Relaxed structures: Ag9In4 with Ni on 18 of 36 Ag sites

The cell and atoms relaxed within their starting symmetry. The learned potential PET-MAD chose the sites of any additives.

The crystal (Ag18In16Ni18), relaxed in r2SCAN:
{"group": "Cm", "cell": {"a": 12.863, "b": 12.772, "c": 10.139, "beta": 90.09}, "sites": [["Ag", "2a", 0.1602, 0, 0.8411], ["Ag", "2a", 0.3321, 0.5, 0.8398], ["Ag", "2a", 0.4941, 0.5, 0.0548], ["Ag", "2a", 0.4959, 0.5, 0.3362], ["Ag", "2a", 0.4962, 0, 0.8379], ["Ag", "2a", 0.4979, 0.5, 0.6262], ["Ag", "4b", 0.1642, 0.1684, 0.0342], ["Ag", "4b", 0.1678, 0.337, 0.8361], ["Ag", "4b", 0.3236, 0.1617, 0.8301], ["Ag", "4b", 0.3294, 0.329, 0.0317], ["Ag", "4b", 0.4972, 0.3447, 0.8456], ["Ag", "4b", 0.4974, 0.1703, 0.6519], ["In", "2a", 0.1409, 0.5, 0.6172], ["In", "2a", 0.1882, 0.5, 0.0581], ["In", "2a", 0.3251, 0, 0.04], ["In", "2a", 0.3529, 0, 0.6079], ["In", "4b", 0.1532, 0.1647, 0.6372], ["In", "4b", 0.1654, 0.164, 0.3287], ["In", "4b", 0.3247, 0.3537, 0.3147], ["In", "4b", 0.3385, 0.3349, 0.6415], ["In", "4b", 0.4964, 0.1709, 0.0218], ["In", "4b", 0.4964, 0.1336, 0.3637], ["Ni", "2a", 0.0021, 0.5, 0.1702], ["Ni", "2a", 0.1615, 0.5, 0.3374], ["Ni", "2a", 0.1721, 0, 0.1938], ["Ni", "2a", 0.1792, 0, 0.4805], ["Ni", "2a", 0.3151, 0.5, 0.4926], ["Ni", "2a", 0.334, 0, 0.3355], ["Ni", "4b", 0.1463, 0.3381, 0.1971], ["Ni", "4b", 0.1736, 0.3315, 0.4812], ["Ni", "4b", 0.3231, 0.174, 0.4812], ["Ni", "4b", 0.3422, 0.1626, 0.2003], ["Ni", "4b", 0.4909, 0.3211, 0.4669], ["Ni", "4b", 0.4961, 0.3114, 0.2013]]}
